Relaxed surfaces of Y3RuO6 (R-3)

Miller indices refer to the conventional cell with roughly a = 9.8 Å, c = 9.6 Å. A slab's termination, or an adsorbate's site, needn't be the most stable one. Unless it was free, the lattice is the bulk crystal's, which may come from another functional.

A (0001) slab (48 O, 8 Ru and 24 Y atoms, net moment 2 μB), relaxed in r2SCAN with the first 33 atoms held:
80
Lattice="9.7519 0 0 4.876 8.4454 0 0 0 27.3479" pbc="T T F"
O 1.742 0.365 11.405
O 8.564 1.326 11.405
O 4.321 6.754 11.405
O 10.927 4.136 11.727
O 7.87 5.36 11.727
O 10.459 7.395 11.727
Ru 0 0 12.391
Y 6.414 0.959 12.387
Y 2.499 2.411 12.387
Y 8.913 3.37 12.395
Y 5.715 5.075 12.387
Y 12.129 6.034 12.395
Y 8.214 7.487 12.395
O 4.169 1.05 13.055
O 6.758 3.085 13.055
O 3.701 4.31 13.055
O 10.307 1.692 13.377
O 6.064 7.119 13.377
O 12.886 8.08 13.377
Ru 4.876 2.815 13.971
O 9.197 3.939 14.566
O 11.494 5.996 14.566
O 8.564 6.956 14.566
O 6.051 1.321 14.887
O 2.994 2.545 14.887
O 5.583 4.58 14.887
Y 10.591 2.26 15.548
Y 6.414 6.589 15.548
Y 12.251 8.042 15.548
Y 4.037 0.555 15.556
Y 7.253 3.219 15.556
Y 3.338 4.672 15.556
Ru 9.752 5.63 15.552
Ru 0 0 7.68
O 4.34 1.073 8.371
O 10.492 1.798 8.448
O 6.653 3.222 8.371
O 3.635 4.151 8.371
O 6.063 6.906 8.448
O 12.701 8.187 8.448
Y 2.37 0.38 9.236
Y 8.238 1.862 9.236
Ru 4.876 2.815 9.223
Y 4.02 6.203 9.236
Y 11.393 3.694 9.282
Y 7.255 5.178 9.282
Y 10.609 8.019 9.282
O 9.076 3.913 9.794
O 11.577 5.904 9.794
O 8.602 7.075 9.794
O 6.121 1.486 10.259
O 3.103 2.402 10.259
O 5.405 4.558 10.259
Ru 9.752 5.63 10.785
O 1.911 0.272 16.278
O 8.561 1.519 16.278
O 4.156 6.655 16.278
O 10.912 4.284 16.547
O 8.006 5.299 16.547
O 10.338 7.308 16.547
Ru 0 0 17.188
O 4.383 1.158 17.655
O 6.557 3.216 17.655
O 3.688 4.071 17.655
O 10.422 1.703 18.192
O 6.015 7.014 18.192
O 12.818 8.175 18.192
Y 2.523 0.446 18.619
Y 8.104 1.961 18.619
Y 4.001 6.038 18.619
Ru 4.876 2.815 18.769
Y 11.159 3.827 18.76
Y 7.487 5.314 18.76
Y 10.61 7.75 18.76
O 8.996 3.847 19.287
O 11.674 5.867 19.287
O 8.586 7.177 19.287
O 6.055 1.534 19.613
O 3.177 2.435 19.613
O 5.396 4.476 19.613

A (0001) slab (48 O, 8 Ru and 24 Y atoms, net moment 4 μB), relaxed in r2SCAN with the first 33 atoms held:
80
Lattice="9.7519 0 0 4.876 8.4454 0 0 0 27.3479" pbc="T T F"
O 1.742 0.365 11.405
O 8.564 1.326 11.405
O 4.321 6.754 11.405
O 10.927 4.136 11.727
O 7.87 5.36 11.727
O 10.459 7.395 11.727
Ru 0 0 12.391
Y 6.414 0.959 12.387
Y 2.499 2.411 12.387
Y 8.913 3.37 12.395
Y 5.715 5.075 12.387
Y 12.129 6.034 12.395
Y 8.214 7.487 12.395
O 4.169 1.05 13.055
O 6.758 3.085 13.055
O 3.701 4.31 13.055
O 10.307 1.692 13.377
O 6.064 7.119 13.377
O 12.886 8.08 13.377
Ru 4.876 2.815 13.971
O 9.197 3.939 14.566
O 11.494 5.996 14.566
O 8.564 6.956 14.566
O 6.051 1.321 14.887
O 2.994 2.545 14.887
O 5.583 4.58 14.887
Y 10.591 2.26 15.548
Y 6.414 6.589 15.548
Y 12.251 8.042 15.548
Y 4.037 0.555 15.556
Y 7.253 3.219 15.556
Y 3.338 4.672 15.556
Ru 9.752 5.63 15.552
Ru 0 0 7.473
O 4.351 1.069 8.363
O 6.651 3.234 8.363
O 3.626 4.143 8.363
O 10.486 1.781 8.523
O 6.052 6.919 8.523
O 12.718 8.19 8.523
Y 2.381 0.38 9.223
Y 8.233 1.872 9.223
Ru 4.876 2.815 9.22
Y 4.014 6.193 9.223
Y 11.388 3.688 9.306
Y 7.251 5.185 9.306
Y 10.616 8.019 9.306
O 9.075 3.914 9.797
O 11.576 5.902 9.797
O 8.604 7.074 9.797
O 6.117 1.502 10.261
O 3.118 2.397 10.261
O 5.392 4.547 10.261
Ru 9.752 5.63 10.787
O 1.911 0.272 16.278
O 8.561 1.519 16.278
O 4.156 6.654 16.278
O 10.912 4.284 16.546
O 8.006 5.299 16.546
O 10.338 7.308 16.546
Ru 0 0 17.187
O 4.383 1.157 17.654
O 6.558 3.217 17.654
O 3.687 4.071 17.654
O 10.422 1.703 18.191
O 6.016 7.014 18.191
O 12.818 8.174 18.191
Y 2.522 0.447 18.619
Y 8.104 1.961 18.619
Y 4.002 6.038 18.619
Ru 4.876 2.815 18.767
Y 11.159 3.827 18.76
Y 7.487 5.313 18.76
Y 10.61 7.75 18.76
O 8.996 3.847 19.287
O 11.674 5.867 19.287
O 8.586 7.176 19.287
O 6.055 1.533 19.612
O 3.176 2.435 19.612
O 5.397 4.477 19.612

A (21-34) slab (72 O, 12 Ru and 36 Y atoms, net moment 12 μB), relaxed in r2SCAN:
120
Lattice="6.4568 0 0 -1.8152 21.1841 0 0 0 25.3675" pbc="T T F"
O 3.145 2.457 7.746
O 0.464 0.282 7.776
O 1.303 5.027 7.822
O 3.521 15.706 7.799
Y 5.267 1.9 7.94
O -0.641 8.617 7.875
O 5.24 12.905 7.927
O 1.52 18.935 7.911
Ru -0.992 15.009 8.01
Y 1.58 16.671 7.98
O -0.632 17.088 8.026
Y -0.573 19.377 8.013
Ru 3.167 4.506 8.142
O 3.374 6.452 8.146
Y 1.132 7.264 8.094
O 2.942 11.131 8.059
O 1.036 14.469 8.134
Y 5.218 10.701 8.168
O 5.085 4.074 8.293
Y 3.12 13.487 8.251
O 4.414 0.631 9.537
Y 4.441 7.77 9.52
O 2.189 8.57 9.493
Y 2.326 1.547 9.559
O 0.342 11.116 9.623
Y 0.261 4.404 9.746
O 4.395 19.042 9.684
O 0.129 2.075 9.824
O 2.478 3.865 9.847
O -0.004 6.641 9.845
Ru 2.317 10.607 9.806
O 4.64 14.555 9.818
Ru 4.554 21.138 9.771
Y 0.188 13.354 9.927
Y 4.401 16.782 9.885
Y 2.212 19.53 9.948
O 0.112 20.455 9.941
O 2.131 17.168 9.972
O 4.296 10.04 10.071
O 2.436 12.645 10.18
O 3.601 6.804 11.461
Y 1.539 7.736 11.544
O 1.222 14.707 11.51
O -0.534 17.201 11.511
O 5.345 4.005 11.595
O 2.988 2.073 11.72
Ru 5.572 6.128 11.708
O 1.666 10.091 11.665
Y -0.625 10.436 11.686
Y 3.495 13.931 11.694
O 3.777 20.698 11.703
Y 5.246 1.73 11.765
O -0.976 12.676 11.8
Ru 1.42 16.695 11.812
Y 3.183 4.53 11.9
O 1.109 5.453 11.922
O -0.633 8.193 11.906
Y -0.705 19.474 11.859
O 3.383 16.189 12.04
O 1.571 18.717 12.018
O 0.351 2.12 13.328
O 0.348 20.775 13.35
O 2.625 12.856 13.445
O 4.367 10.115 13.462
Y 0.551 13.779 13.467
Y 2.624 20.018 13.508
Ru 2.314 1.613 13.556
O 4.71 5.632 13.568
O 0.746 16.235 13.648
Y 4.945 16.579 13.603
Y 0.239 4.377 13.673
Y 4.359 7.872 13.682
O 2.068 8.218 13.702
Ru 4.619 12.181 13.659
O 4.598 18.795 13.664
Y 2.195 10.573 13.824
O 4.846 14.304 13.772
O 4.268 1.107 13.857
O 2.512 3.602 13.858
O 0.133 11.504 13.906
O 1.298 5.663 15.187
O -0.562 8.268 15.297
O 1.603 1.141 15.396
Y 3.546 4.954 15.44
O 1.807 19.037 15.426
Y -0.293 19.963 15.419
Y 5.79 1.526 15.482
O 5.551 3.753 15.549
O 3.738 11.667 15.523
O 1.255 14.444 15.52
O 3.605 16.234 15.543
Ru 1.417 7.701 15.562
Y 3.473 13.905 15.622
Ru 3.822 18.354 15.597
O 3.392 7.192 15.745
O 3.981 20.451 15.683
Y -0.707 10.538 15.848
Y 1.408 16.762 15.808
O -0.68 17.677 15.831
O 1.545 9.738 15.874
Y 0.614 4.822 17.117
O 5.105 14.234 17.074
O 2.698 3.839 17.234
Y 4.973 7.607 17.2
O 0.36 11.857 17.222
Ru 0.567 13.803 17.226
O 4.366 1.22 17.341
O 0.792 7.177 17.308
Y 2.602 11.044 17.273
Y 2.154 1.637 17.387
Ru 4.726 3.3 17.358
O 4.951 5.404 17.44
Y 4.924 16.408 17.428
Y 2.491 20.115 17.354
O 4.375 9.691 17.493
O 2.431 13.282 17.545
O 0.398 20.558 17.456
O 0.213 2.602 17.569
O 0.589 15.851 17.621
O 3.27 18.026 17.592

A (21-31) slab (48 O, 8 Ru and 24 Y atoms, net moment 10 μB), relaxed in r2SCAN with the first 35 atoms held:
80
Lattice="6.4568 0 0 2.7228 13.3265 0 0 0 26.9122" pbc="T T F"
O 3.462 2.009 11.146
O 6.094 3.615 11.194
Y 3.85 11.355 11.433
Y 1.195 2.008 11.521
Y 6.785 13.204 11.607
Ru 4.136 3.847 11.699
Y 4.209 7.818 11.791
Y 7.077 5.686 11.877
Y 7.144 9.666 11.965
O 2.178 4.08 12.204
O 4.81 5.686 12.252
O 2.028 7.517 12.278
O 4.71 13.129 12.53
O 4.88 9.808 12.723
O 8.325 11.472 12.678
Ru 0 0 13.212
O 0.855 1.854 13.745
O 4.3 3.519 13.7
O 4.47 0.198 13.893
O 7.152 5.809 14.145
O 4.37 7.64 14.171
O 7.001 9.247 14.22
Y 2.035 3.66 14.458
Y 2.103 7.64 14.546
Y 4.97 5.509 14.633
Ru 5.044 9.479 14.724
Y 2.394 0.123 14.816
Y 7.984 11.318 14.902
Y 5.329 1.971 14.99
O 3.086 9.711 15.229
O 5.718 11.318 15.278
O 2.935 13.149 15.304
O 2.895 5.434 15.555
O 3.065 2.113 15.748
O 6.51 3.777 15.703
O 2.024 3.891 7.782
O 5.206 5.646 7.831
O 5.256 2.105 8.059
O 1.722 7.896 8.103
O 5.292 9.674 8.156
O 7.812 11.248 8.224
Y 3.026 5.714 8.365
Y 3.041 9.714 8.522
Y 5.996 7.487 8.63
Y 6.446 3.867 8.669
Y 3.225 2.28 8.813
Ru 6.019 11.39 8.81
Y 6.097 0.217 8.866
O 3.994 11.775 9.17
O 6.592 13.309 9.317
O 1.145 1.784 9.356
O 3.841 7.537 9.566
O 7.52 5.839 9.678
O 3.864 4.246 9.88
Ru 1.865 7.711 10.185
O 2.669 9.586 10.7
O 6.071 11.199 10.747
O 6.312 7.882 10.881
O 6.224 0.168 11.132
Ru 7.341 5.636 16.25
O 5.317 9.121 16.74
O 1.73 7.518 16.814
O 5.37 5.829 16.881
O 5.198 1.565 17.242
O 5.241 13.321 17.151
O 7.931 11.567 17.256
Y 3.224 9.004 17.438
Y 0.326 0.048 17.55
Y 5.747 11.203 17.575
Ru 3.181 1.912 17.701
Y 3.217 5.628 17.818
Y 6.183 3.615 17.901
Y 6.215 7.533 18.104
O 1.302 2.069 18.237
O 3.95 3.622 18.37
O 7.472 5.457 18.365
O 3.722 11.255 18.496
O 4.087 7.459 18.679
Ru 8.332 10.73 18.993
O 6.777 9.692 19.084

A (31-42) slab (60 O, 10 Ru and 30 Y atoms, net moment 11.4 μB), relaxed in r2SCAN with the first 40 atoms held:
100
Lattice="6.4568 0 0 -2.8264 19.1978 0 0 0 26.5186" pbc="T T F"
Y -0.22 8.265 11.453
O 3.802 11.773 11.465
O 5.186 2.168 11.645
Y 3.302 6.412 11.572
O 2.554 0.574 11.85
O 0.96 10.161 11.872
Y -0.288 4.321 11.993
O -0.342 15.627 12.035
Ru 3.228 2.477 12.107
O 1.12 6.192 12.101
Ru 1.815 12.076 12.107
O 2.51 17.96 12.113
Y 0.288 0.633 12.221
O 3.972 8.524 12.179
O 2.67 13.991 12.341
O 3.902 4.38 12.363
O 1.271 2.786 12.569
Y 0.329 17.74 12.642
O -0.172 12.379 12.749
Y 3.85 15.887 12.761
Y 0.688 14.303 13.553
O -1.747 17.811 13.565
O -0.363 8.206 13.745
Y 4.209 12.45 13.672
O 3.462 6.612 13.95
O 1.868 16.199 13.972
O 3.392 2.467 14.135
Y 0.62 10.359 14.093
O -0.213 4.8 14.213
Ru 4.136 8.515 14.207
O 2.028 12.23 14.201
Ru 2.723 18.114 14.207
Y 1.195 6.671 14.321
O -1.577 14.562 14.279
O -0.053 0.831 14.441
O 4.81 10.418 14.463
Y 4.062 4.58 14.742
O 2.178 8.823 14.669
O 0.736 18.417 14.849
Y 1.128 2.727 14.861
O 4.126 6.889 7.221
O 0.837 5.683 7.892
O 4.295 3.466 8.019
Y 2.302 7.252 7.951
O 1.111 1.813 8.215
Y 5.08 5.423 8.432
Y 2.119 3.679 8.499
O 4.351 0.127 8.786
Y 5.546 1.945 9.129
Y 2.321 0.426 9.505
O 2.922 5.65 9.461
O 1.324 15.242 9.566
O -1.232 13.691 9.722
O 0.202 4.051 9.843
Y 2.366 17.625 9.887
Ru 0.945 5.998 9.996
O -1.326 9.753 10.034
O 1.676 11.943 10.013
O 0.244 0.032 10.122
O 1.827 7.997 10.065
Y 3.003 13.807 10.137
Ru -0.464 15.51 10.113
O 2.943 2.54 10.253
O 0.124 17.465 10.346
Y -0.509 11.699 10.541
O 3.977 15.918 10.463
O 5.399 6.33 10.618
Y 3.015 9.865 10.68
O 1.975 4.717 15.667
Y -1.438 18.464 15.737
Y 4.469 1.118 15.756
O 0.535 14.271 15.839
O 4.33 12.716 16
O 5.657 3.112 16.084
O 4.383 8.527 16.232
Ru -1.487 14.709 16.204
Y 1.527 16.454 16.154
Ru -0.018 5.051 16.296
O 2.887 18.211 16.292
O 2.094 1.229 16.408
O 0.591 10.974 16.362
Y 2.118 12.793 16.376
O 0.785 7.019 16.521
O -0.746 16.456 16.572
O 3.136 14.927 16.709
Y 4.864 10.678 16.756
O 4.46 5.321 16.882
Y 2.277 8.528 16.963
O 2.817 10.901 17.66
Y 5.303 7.164 17.845
O 4.3 1.467 17.887
Y 2.348 5.239 17.913
Ru 2.501 2.119 18.187
Y 5.398 3.358 18.317
Ru 0.983 10.537 18.27
O 0.138 5.321 18.405
O 3.163 7.227 18.411
O -0.533 9.461 18.445
O 0.783 2.35 18.759
O 3.298 3.646 19.117

A (0001) slab (96 O, 16 Ru and 48 Y atoms, net moment 16 μB), relaxed in r2SCAN:
160
Lattice="9.7519 0 0 0 16.8908 0 0 0 27.9427" pbc="T T F"
Ru 9.743 0.005 7.617
O 1.266 4.291 8.337
O 5.404 15.844 8.35
O 1.816 0.208 8.425
O 8.637 1.483 8.386
O 8.016 5.238 8.363
O 0.564 7.385 8.366
O 6.088 12.777 8.37
O 3.094 13.652 8.358
O 9.058 15.189 8.419
O 6.802 8.703 8.637
O 3.705 9.978 8.632
O 4.13 6.669 8.66
Ru 9.735 5.654 9.217
Y 6.306 6.667 9.171
Y 2.584 8.118 9.163
Y 5.72 10.56 9.185
Ru 4.897 14.036 9.219
Y 4.013 0.397 9.267
Y 0.896 2.326 9.251
Y 7.383 3.295 9.27
Y 3.221 4.802 9.282
Y 8.898 8.846 9.302
Y 2.533 11.677 9.312
Y 8.105 13.192 9.315
Y 1.566 14.941 9.271
Y 7.321 16.505 9.26
O 6.018 1.383 9.697
O 3.072 2.511 9.712
O 5.566 4.496 9.729
O 0.645 12.978 9.745
O 1.139 9.847 9.79
O 7.938 11.027 9.762
O 9.247 3.842 10.252
O 1.68 6.02 10.298
O 8.507 6.939 10.291
O 4.373 12.356 10.301
O 6.671 14.537 10.262
O 3.64 15.365 10.265
Ru 4.879 2.8 10.718
Ru 9.745 11.279 10.766
O 0.621 1.656 11.403
O 6.012 7.082 11.395
O 3.12 8.12 11.405
O 5.482 10.117 11.406
O 1.163 15.509 11.416
O 7.985 16.6 11.404
O 4.159 1.003 11.625
O 6.789 3.081 11.625
O 3.682 4.313 11.636
O 9.032 9.483 11.672
O 1.907 11.55 11.677
O 8.55 12.809 11.659
Ru 0.004 0.002 12.39
Y 6.376 0.997 12.405
Y 2.552 2.417 12.395
Y 8.94 3.362 12.398
Y 5.702 5.043 12.35
Y 2.361 6.066 12.391
Y 8.184 7.47 12.394
Ru 4.871 8.441 12.38
Y 1.514 9.428 12.37
Y 7.404 10.869 12.384
Y 4.073 11.798 12.411
Y 0.829 13.471 12.423
Y 7.252 14.519 12.422
Y 3.316 15.904 12.413
O 1.2 4.129 13.056
O 7.858 5.324 13.054
O 0.681 7.41 13.06
O 6.077 12.605 13.064
O 2.995 13.782 13.073
O 5.563 15.864 13.063
O 1.746 0.361 13.392
O 8.567 1.336 13.383
O 4.324 6.724 13.372
O 6.608 8.802 13.388
O 3.694 9.76 13.391
O 9.193 15.249 13.405
Ru 9.749 5.624 13.963
Ru 4.879 14.082 13.98
O 5.435 4.457 14.538
O 6.06 1.479 14.559
O 3.13 2.454 14.55
O 1.182 9.946 14.552
O 8.02 10.903 14.554
O 0.551 12.982 14.571
O 9.065 3.842 14.88
O 1.881 5.924 14.869
O 8.55 7.101 14.879
O 4.195 12.296 14.883
O 6.77 14.382 14.888
O 3.676 15.577 14.886
Y 2.324 0.398 15.548
Y 8.252 1.818 15.537
Y 1.56 3.802 15.529
Y 7.376 5.187 15.521
Y 4.046 6.235 15.52
Y 0.803 7.908 15.532
Y 6.444 12.236 15.549
Y 5.688 16.344 15.545
Ru 4.872 2.813 15.552
Y 7.224 8.837 15.559
Y 3.362 10.278 15.572
Ru 0.005 11.265 15.563
Y 2.515 13.64 15.552
Y 8.926 14.663 15.592
O 0.717 1.812 16.318
O 6.077 6.897 16.283
O 2.969 8.155 16.266
O 5.596 10.223 16.271
O 1.194 15.393 16.307
O 7.839 16.625 16.318
O 4.255 1.159 16.54
O 6.643 3.105 16.539
O 3.713 4.197 16.527
O 9.145 9.589 16.536
O 1.756 11.586 16.538
O 8.616 12.624 16.548
Ru 9.749 0.015 17.224
Ru 4.883 8.427 17.177
O 0.503 7.35 17.642
O 3.196 13.686 17.645
O 1.236 4.341 17.678
O 7.957 5.169 17.681
O 6.121 12.767 17.651
O 5.381 15.864 17.691
O 1.803 0.304 18.231
O 8.61 1.432 18.246
O 4.231 6.728 18.198
O 6.69 8.679 18.181
O 3.737 9.859 18.153
O 9.061 15.21 18.213
Y 6.523 6.514 18.628
Y 2.343 8.029 18.631
Y 5.73 10.86 18.641
Y 3.98 0.489 18.692
Y 0.863 2.418 18.676
Y 7.307 3.201 18.683
Y 3.31 4.765 18.672
Ru 9.731 5.67 18.724
Ru 4.893 14.052 18.726
Y 1.654 14.904 18.661
Y 7.245 16.411 18.672
Y 8.908 9.146 18.758
Y 2.292 11.588 18.779
Y 8.322 13.039 18.772
O 1.171 9.728 19.31
O 7.826 11.003 19.306
O 0.746 13.036 19.283
O 3.06 2.607 19.517
O 5.57 4.517 19.524
O 5.991 1.332 19.556
O 9.224 3.862 19.593
O 1.782 6.054 19.584
O 8.54 6.929 19.572
O 4.312 12.321 19.577
O 6.611 14.468 19.579
O 3.61 15.415 19.605
Ru 4.885 2.81 20.326

A (21-31) slab (96 O, 16 Ru and 48 Y atoms, net moment 16 μB), relaxed in r2SCAN:
160
Lattice="12.9135 0 0 2.7228 13.3265 0 0 0 27.401" pbc="T T F"
Ru 12.774 0.476 7.867
O 1.399 1.555 7.901
O 7.584 1.828 8.234
O 10.656 3.798 8.248
O 4.304 3.564 8.281
O 10.922 0.067 8.389
O 13.741 5.808 8.546
O 7.169 13.314 8.533
O 7.257 5.838 8.555
O 4.388 7.599 8.644
O 10.821 7.687 8.555
O 6.906 9.184 8.687
O 13.382 9.188 8.714
Y 8.483 3.739 8.812
Y 2.184 3.594 8.855
Y 2.14 7.612 8.991
Y 8.558 7.653 9.002
Y 5.557 1.804 9.133
Y 5.085 5.426 9.115
Y 11.538 5.612 9.067
Y 8.757 0.224 9.292
Ru 5.126 9.304 9.297
Ru 11.552 9.363 9.273
Y 14.364 11.281 9.348
Y 2.5 0.074 9.374
Y 7.975 11.428 9.378
Y 11.513 2.24 9.475
O 3.078 9.692 9.645
O 9.545 9.73 9.643
O 12.16 11.292 9.742
O 2.974 13.043 9.662
O 5.735 11.226 9.826
O 9.482 13.031 9.85
O 2.938 5.392 10.01
O 9.387 5.547 10.021
O 13.033 3.725 10.092
O 6.588 3.782 10.112
O 9.437 2.198 10.248
O 2.901 2.112 10.3
Ru 13.877 5.598 10.636
Ru 7.407 5.668 10.662
O 1.784 7.472 11.148
O 8.187 7.551 11.167
O 5.163 9.118 11.23
O 11.628 9.173 11.201
O 11.868 5.804 11.311
O 5.395 5.801 11.356
O 5.201 1.571 11.56
O 8.044 11.439 11.633
O 14.5 11.451 11.552
O 11.739 13.322 11.649
O 11.616 1.576 11.669
O 5.252 13.242 11.675
Y 2.918 9.291 11.905
Y 9.366 9.318 11.915
Y 2.989 13.311 11.984
Y 9.437 13.307 12.022
Y 5.868 11.137 12.129
Y 12.311 11.193 12.099
Ru 3.239 1.79 12.177
Ru 9.671 1.812 12.234
Y 6.149 3.601 12.284
Y 3.304 5.733 12.285
Y 9.763 5.743 12.257
Y 12.665 3.641 12.364
Y 12.72 7.555 12.449
Y 6.249 7.555 12.491
O 1.252 2.015 12.704
O 7.717 2.031 12.736
O 3.912 3.628 12.739
O 10.368 3.628 12.743
O 1.125 5.47 12.779
O 7.587 5.489 12.774
O 3.785 11.056 12.995
O 10.258 11.062 13.034
O 13.867 9.408 13.119
O 3.941 7.748 13.234
O 10.44 7.735 13.159
O 7.418 9.402 13.199
Ru 8.279 11.259 13.736
Ru 14.722 11.267 13.665
O 3.423 1.451 14.167
O 9.838 1.464 14.242
O 15.583 13.124 14.202
O 9.134 13.118 14.282
O 6.302 11.47 14.406
O 12.743 11.464 14.367
O 6.24 3.729 14.622
O 12.691 3.71 14.627
O 3.452 5.571 14.662
O 9.91 5.571 14.658
O 6.112 7.184 14.697
O 12.561 7.168 14.665
Y 1.115 1.644 14.91
Y 7.558 1.645 14.952
Y 7.613 5.558 15.037
Y 4.061 3.466 15.116
Y 10.515 3.457 15.144
Y 1.215 5.599 15.117
Ru 4.125 7.41 15.224
Ru 10.607 7.387 15.167
Y 10.69 11.333 15.302
Y 4.22 11.389 15.272
Y 7.098 9.215 15.417
Y 13.564 9.219 15.379
Y 7.169 13.235 15.496
Y 13.635 13.208 15.486
O 8.662 7.624 15.731
O 4.835 9.284 15.726
O 2.164 7.629 15.841
O 11.262 9.204 15.752
O 8.5 11.075 15.849
O 14.957 11.087 15.768
O 1.969 3.398 16.045
O 8.41 3.395 16.09
O 8.65 0.027 16.2
O 2.202 0.082 16.171
O 12.09 1.648 16.234
O 5.581 1.727 16.253
Ru 12.871 3.531 16.739
Ru 6.401 3.602 16.765
O 4.463 7.087 17.101
O 10.841 7.002 17.153
O 13.69 5.417 17.289
O 7.245 5.475 17.309
O 10.891 3.653 17.38
O 4.426 3.808 17.391
O 13.519 9.495 17.551
O 4.353 11.3 17.575
O 7.113 9.483 17.739
O 10.841 11.234 17.659
O 7.009 12.834 17.756
O 13.456 12.796 17.758
Y 8.765 6.959 17.926
Y 4.865 9.126 18.027
Y 15.026 11.098 18.023
Y 11.521 8.976 18.109
Y 8.637 11.245 18.053
Ru 4.961 13.222 18.104
Ru 11.449 13.163 18.128
Y 8.74 3.587 18.334
Y 2.279 3.774 18.286
Y 1.808 7.395 18.268
Y 11.72 1.546 18.399
Y 5.225 1.588 18.41
Y 5.18 5.606 18.546
Y 11.795 5.461 18.589
O 0.459 0.015 18.714
O 6.896 0.012 18.687
O 9.457 1.513 18.846
O 2.976 1.601 18.757
O 13.021 3.361 18.846
O 6.537 3.391 18.855
O 2.919 9.212 18.868
O 9.356 9.132 19.012
O 3.061 5.635 19.12
O 9.622 5.401 19.153
O 12.694 7.372 19.167
O 5.965 7.645 19.499
Ru 7.504 8.724 19.534
